Relaxed structures: P63/mmc Zr(0001) on I41/amd YSi2(001)

5 cells of Zr(0001) on 3 of YSi2(001), with [1-100] along [1-10]; the film is strained by +3.6% and −0.3% in the plane and −1.2% along its normal. The learned potential PET-MAD placed the film on the substrate, for up to three pairs of terminations. DFT then relaxed up to 6 Å on each side of the interface, with the rest of the substrate held and the rest of the film rigid, and the same atoms of each slab alone.

The interface (Si24Y12Zr25), relaxed in r2SCAN+rVV10:
61
Lattice="3.9527 3.9527 0 -7.9054 3.9527 0 0 0 38.4" pbc="T T F"
Si -5.926 3.947 6.705
Si -1.973 3.947 6.705
Si 1.979 3.947 6.705
Y 0.004 1.974 7.801
Y -3.948 5.926 7.801
Y 0.004 5.926 7.801
Si -5.926 3.949 8.992
Si -1.973 3.949 8.992
Si 1.98 3.949 8.992
Si -1.973 1.973 10.242
Si -5.926 5.926 10.242
Si -1.973 5.926 10.242
Y -3.953 3.951 11.433
Y 0 3.952 11.433
Y -3.953 7.904 11.433
Si -1.976 1.976 12.55
Si 1.976 1.976 12.55
Si -1.976 5.929 12.55
Si -3.953 1.976 13.802
Si 0 1.976 13.802
Si -3.953 5.929 13.802
Y -5.94 3.95 14.951
Y -1.968 3.955 14.962
Y 1.977 3.953 14.973
Si -0.004 1.978 16.141
Si -3.962 1.998 16.151
Si -3.942 5.892 16.153
Si -3.939 7.891 17.333
Si -3.945 3.941 17.415
Si -0.008 3.963 17.356
Y -1.966 1.963 18.43
Y -5.936 5.92 18.401
Y -1.979 5.923 18.486
Si 0.081 4.007 19.697
Si -4.059 7.769 19.652
Si -3.95 3.964 19.775
Zr -1.565 3.279 21.618
Zr 1.996 4.051 21.627
Zr -6.577 4.776 21.609
Zr -3.654 5.78 21.666
Zr -0.417 6.119 21.661
Zr 0.547 2.659 24.064
Zr -4.927 4.18 24.149
Zr -2.585 1.828 24.227
Zr -1.828 4.997 24.197
Zr -4.171 7.416 24.213
Zr -4.38 2.439 26.705
Zr -1.218 3.23 26.705
Zr 1.944 4.02 26.705
Zr -6.752 4.811 26.705
Zr -3.59 5.601 26.705
Zr -2.586 1.864 29.292
Zr 0.576 2.655 29.292
Zr -4.958 4.236 29.292
Zr -1.795 5.026 29.292
Zr -4.167 7.398 29.292
Zr -4.401 2.435 31.693
Zr -1.239 3.225 31.693
Zr 1.923 4.016 31.693
Zr -6.773 4.806 31.693
Zr -3.611 5.597 31.693

The strained slab of P63/mmc Zr(0001) alone (Zr25), relaxed in r2SCAN+rVV10:
25
Lattice="3.9527 3.9527 0 -7.9054 3.9527 0 0 0 23.04" pbc="T T F"
Zr -4.389 2.444 6.532
Zr -1.227 3.235 6.532
Zr 1.935 4.025 6.532
Zr -6.761 4.816 6.532
Zr -3.599 5.606 6.532
Zr -2.622 1.847 8.917
Zr 0.54 2.637 8.917
Zr -4.994 4.218 8.917
Zr -1.832 5.009 8.917
Zr -4.203 7.38 8.917
Zr -4.397 2.443 11.516
Zr -1.234 3.233 11.516
Zr 1.928 4.024 11.516
Zr -6.768 4.814 11.516
Zr -3.606 5.605 11.516
Zr -2.602 1.867 14.103
Zr 0.56 2.658 14.103
Zr -4.974 4.239 14.103
Zr -1.812 5.03 14.103
Zr -4.183 7.401 14.103
Zr -4.418 2.438 16.504
Zr -1.256 3.229 16.504
Zr 1.907 4.019 16.504
Zr -6.789 4.81 16.504
Zr -3.627 5.6 16.504
